Relaxed crystal structures

ScNb2C2N (I4/mmm), relaxed in r2SCAN:
{"group": "I4/mmm", "cell": {"a": 3.157, "c": 13.573}, "sites": [["Sc", "2a", 0, 0, 0], ["N", "2b", 0, 0, 0.5], ["Nb", "4e", 0, 0, 0.3312], ["C", "4e", 0, 0, 0.1684]]}

TiNb2C3 (Immm), relaxed in r2SCAN:
{"group": "Immm", "cell": {"a": 3.137, "b": 4.431, "c": 9.408}, "sites": [["Ti", "2a", 0, 0, 0], ["Nb", "4i", 0, 0, 0.3352], ["C", "2d", 0.5, 0, 0.5], ["C", "4j", 0.5, 0, 0.1628]]}

ZrNbC (P4/nmm), relaxed in PBEsol:
{"group": "P4/nmm", "origin": 2, "cell": {"a": 3.315, "c": 15.969}, "sites": [["Nb", "2c", 0.25, 0.25, 0.0505], ["Nb", "2c", 0.25, 0.25, 0.8529], ["Zr", "2c", 0.25, 0.25, 0.286], ["Zr", "2c", 0.25, 0.25, 0.5713], ["C", "2c", 0.25, 0.25, 0.4257], ["C", "2c", 0.25, 0.25, 0.7213]]}

Zr2MoC3 (Immm), relaxed in r2SCAN:
{"group": "Immm", "cell": {"a": 3.235, "b": 4.582, "c": 9.716}, "sites": [["Mo", "2a", 0, 0, 0], ["Zr", "4i", 0, 0, 0.3327], ["C", "2d", 0.5, 0, 0.5], ["C", "4j", 0.5, 0, 0.1606]]}

TiV2C3 (Immm), relaxed in r2SCAN:
{"group": "Immm", "cell": {"a": 2.971, "b": 4.207, "c": 8.905}, "sites": [["Ti", "2a", 0, 0, 0], ["V", "4i", 0, 0, 0.3353], ["C", "2d", 0.5, 0, 0.5], ["C", "4j", 0.5, 0, 0.1703]]}

YNb5C6 (C2/m), relaxed in PBEsol:
{"group": "C2/m", "cell": {"a": 5.541, "b": 9.586, "c": 5.543, "beta": 109.47}, "sites": [["Y", "2a", 0, 0, 0], ["Nb", "4g", 0, 0.3337, 0], ["Nb", "2d", 0, 0.5, 0.5], ["Nb", "4h", 0, 0.1649, 0.5], ["C", "4i", 0.7401, 0, 0.2555], ["C", "8j", 0.2592, 0.1722, 0.2603]]}

YNb5C6 (C2/m), relaxed in r2SCAN:
{"group": "C2/m", "cell": {"a": 5.584, "b": 9.663, "c": 5.587, "beta": 109.45}, "sites": [["Y", "2a", 0, 0, 0], ["Nb", "4g", 0, 0.3341, 0], ["Nb", "2d", 0, 0.5, 0.5], ["Nb", "4h", 0, 0.1654, 0.5], ["C", "4i", 0.7393, 0, 0.2553], ["C", "8j", 0.2596, 0.1725, 0.2608]]}

LuNb5C6 (C2/m), relaxed in r2SCAN:
{"group": "C2/m", "cell": {"a": 5.547, "b": 9.599, "c": 5.55, "beta": 109.46}, "sites": [["Lu", "2a", 0, 0, 0], ["Nb", "4g", 0, 0.3341, 0], ["Nb", "2d", 0, 0.5, 0.5], ["Nb", "4h", 0, 0.1649, 0.5], ["C", "4i", 0.7438, 0, 0.2528], ["C", "8j", 0.256, 0.1701, 0.2575]]}

ScNb5C6 (C2/m), relaxed in PBEsol:
{"group": "C2/m", "cell": {"a": 5.465, "b": 9.461, "c": 5.467, "beta": 109.44}, "sites": [["Sc", "2a", 0, 0, 0], ["Nb", "4g", 0, 0.3337, 0], ["Nb", "2d", 0, 0.5, 0.5], ["Nb", "4h", 0, 0.1641, 0.5], ["C", "4i", 0.7479, 0, 0.2503], ["C", "8j", 0.2526, 0.1679, 0.254]]}

Zr2NbC2N (Immm), relaxed in PBEsol:
{"group": "Immm", "cell": {"a": 3.215, "b": 4.575, "c": 9.659}, "sites": [["Nb", "2a", 0, 0, 0], ["Zr", "4i", 0, 0, 0.3322], ["N", "2d", 0.5, 0, 0.5], ["C", "4j", 0.5, 0, 0.1626]]}
